Relaxed structures: RaHN

One point defect at a time was put into RaHN: N vacancy; Ra vacancy; H interstitial. The perfect cell has 24 atoms. Its lattice was held, and the atoms relaxed.

A neutral N vacancy in RaHN (I4mm), 24-atom cell, relaxed in r2SCAN (VASP):
{"group": "I4mm", "cell": {"a": 8.385, "c": 13.115}, "sites": [["H", "2a", 0, 0, 0.2777], ["H", "2a", 0, 0, 0.7343], ["H", "4b", 0, 0.5, 0.2841], ["H", "8c", 0.2458, 0.2458, 0.532], ["N", "2a", 0, 0, 0.198], ["N", "4b", 0, 0.5, 0.2047], ["N", "8c", 0.2457, 0.2457, 0.4526], ["Ra", "2a", 0, 0, 0.4998], ["Ra", "2a", 0, 0, 0.9925], ["Ra", "4b", 0, 0.5, 0.0029], ["Ra", "8c", 0.2437, 0.2437, 0.2537]]}

A neutral N vacancy in RaHN (I4mm), 24-atom cell, relaxed in PBEsol (VASP):
{"group": "I4mm", "cell": {"a": 8.272, "c": 12.981}, "sites": [["H", "2a", 0, 0, 0.2792], ["H", "2a", 0, 0, 0.7297], ["H", "4b", 0, 0.5, 0.2849], ["H", "8c", 0.2458, 0.2458, 0.533], ["N", "2a", 0, 0, 0.198], ["N", "4b", 0, 0.5, 0.2039], ["N", "8c", 0.2458, 0.2458, 0.4521], ["Ra", "2a", 0, 0, 0.5013], ["Ra", "2a", 0, 0, 0.9931], ["Ra", "4b", 0, 0.5, 0.0027], ["Ra", "8c", 0.2442, 0.2442, 0.2536]]}

A neutral Ra vacancy in RaHN (I4mm), 24-atom cell, spin-polarized, relaxed in r2SCAN (VASP):
{"group": "I4mm", "cell": {"a": 8.385, "c": 13.115}, "sites": [["H", "2a", 0, 0, 0.3126], ["H", "2a", 0, 0, 0.8022], ["H", "4b", 0, 0.5, 0.2842], ["H", "8c", 0.1771, 0.1771, 0.9766], ["N", "2a", 0, 0, 0.2336], ["N", "2a", 0, 0, 0.7229], ["N", "4b", 0, 0.5, 0.205], ["N", "8c", 0.2352, 0.2352, 0.4765], ["Ra", "2a", 0, 0, 0.5126], ["Ra", "4b", 0, 0.5, 0.0051], ["Ra", "8c", 0.2459, 0.2459, 0.2386]]}

A neutral Ra vacancy in RaHN (I4mm), 24-atom cell, spin-polarized, relaxed in PBEsol (VASP):
{"group": "I4mm", "cell": {"a": 8.272, "c": 12.981}, "sites": [["H", "2a", 0, 0, 0.3143], ["H", "2a", 0, 0, 0.8044], ["H", "4b", 0, 0.5, 0.287], ["H", "8c", 0.1758, 0.1758, 0.9746], ["N", "2a", 0, 0, 0.2337], ["N", "2a", 0, 0, 0.7235], ["N", "4b", 0, 0.5, 0.2064], ["N", "8c", 0.2347, 0.2347, 0.4706], ["Ra", "2a", 0, 0, 0.5135], ["Ra", "4b", 0, 0.5, 0.0064], ["Ra", "8c", 0.2458, 0.2458, 0.2423]]}

A neutral H interstitial in RaHN (I4mm), 24-atom cell, spin-polarized, relaxed in r2SCAN (VASP):
{"group": "Imm2", "cell": {"a": 8.385, "b": 8.385, "c": 13.115}, "sites": [["H", "2b", 0, 0.5, 0.6271], ["H", "4c", 0.2354, 0.5, 0.5261], ["H", "4c", 0.2436, 0.5, 0.0286], ["H", "4d", 0, 0.2507, 0.2799], ["H", "4d", 0, 0.2595, 0.7812], ["N", "4c", 0.2472, 0, 0.9478], ["N", "4c", 0.2477, 0.5, 0.9494], ["N", "4d", 0, 0.232, 0.7042], ["N", "4d", 0, 0.2462, 0.2007], ["Ra", "4c", 0.2464, 0, 0.2484], ["Ra", "4c", 0.247, 0.5, 0.2491], ["Ra", "4d", 0, 0.247, 0.9987], ["Ra", "4d", 0, 0.2507, 0.4992]]}

A neutral H interstitial in RaHN (I4mm), 24-atom cell, spin-polarized, relaxed in PBEsol (VASP):
{"group": "Imm2", "cell": {"a": 8.272, "b": 8.272, "c": 12.981}, "sites": [["H", "2b", 0, 0.5, 0.6225], ["H", "4c", 0.2271, 0.5, 0.527], ["H", "4c", 0.2443, 0.5, 0.0292], ["H", "4d", 0, 0.2503, 0.2814], ["H", "4d", 0, 0.2549, 0.7826], ["N", "4c", 0.2467, 0.5, 0.9485], ["N", "4c", 0.2475, 0, 0.9479], ["N", "4d", 0, 0.234, 0.703], ["N", "4d", 0, 0.2469, 0.2008], ["Ra", "4c", 0.2472, 0.5, 0.2491], ["Ra", "4c", 0.2482, 0, 0.2477], ["Ra", "4d", 0, 0.2467, 0.9994], ["Ra", "4d", 0, 0.249, 0.499]]}
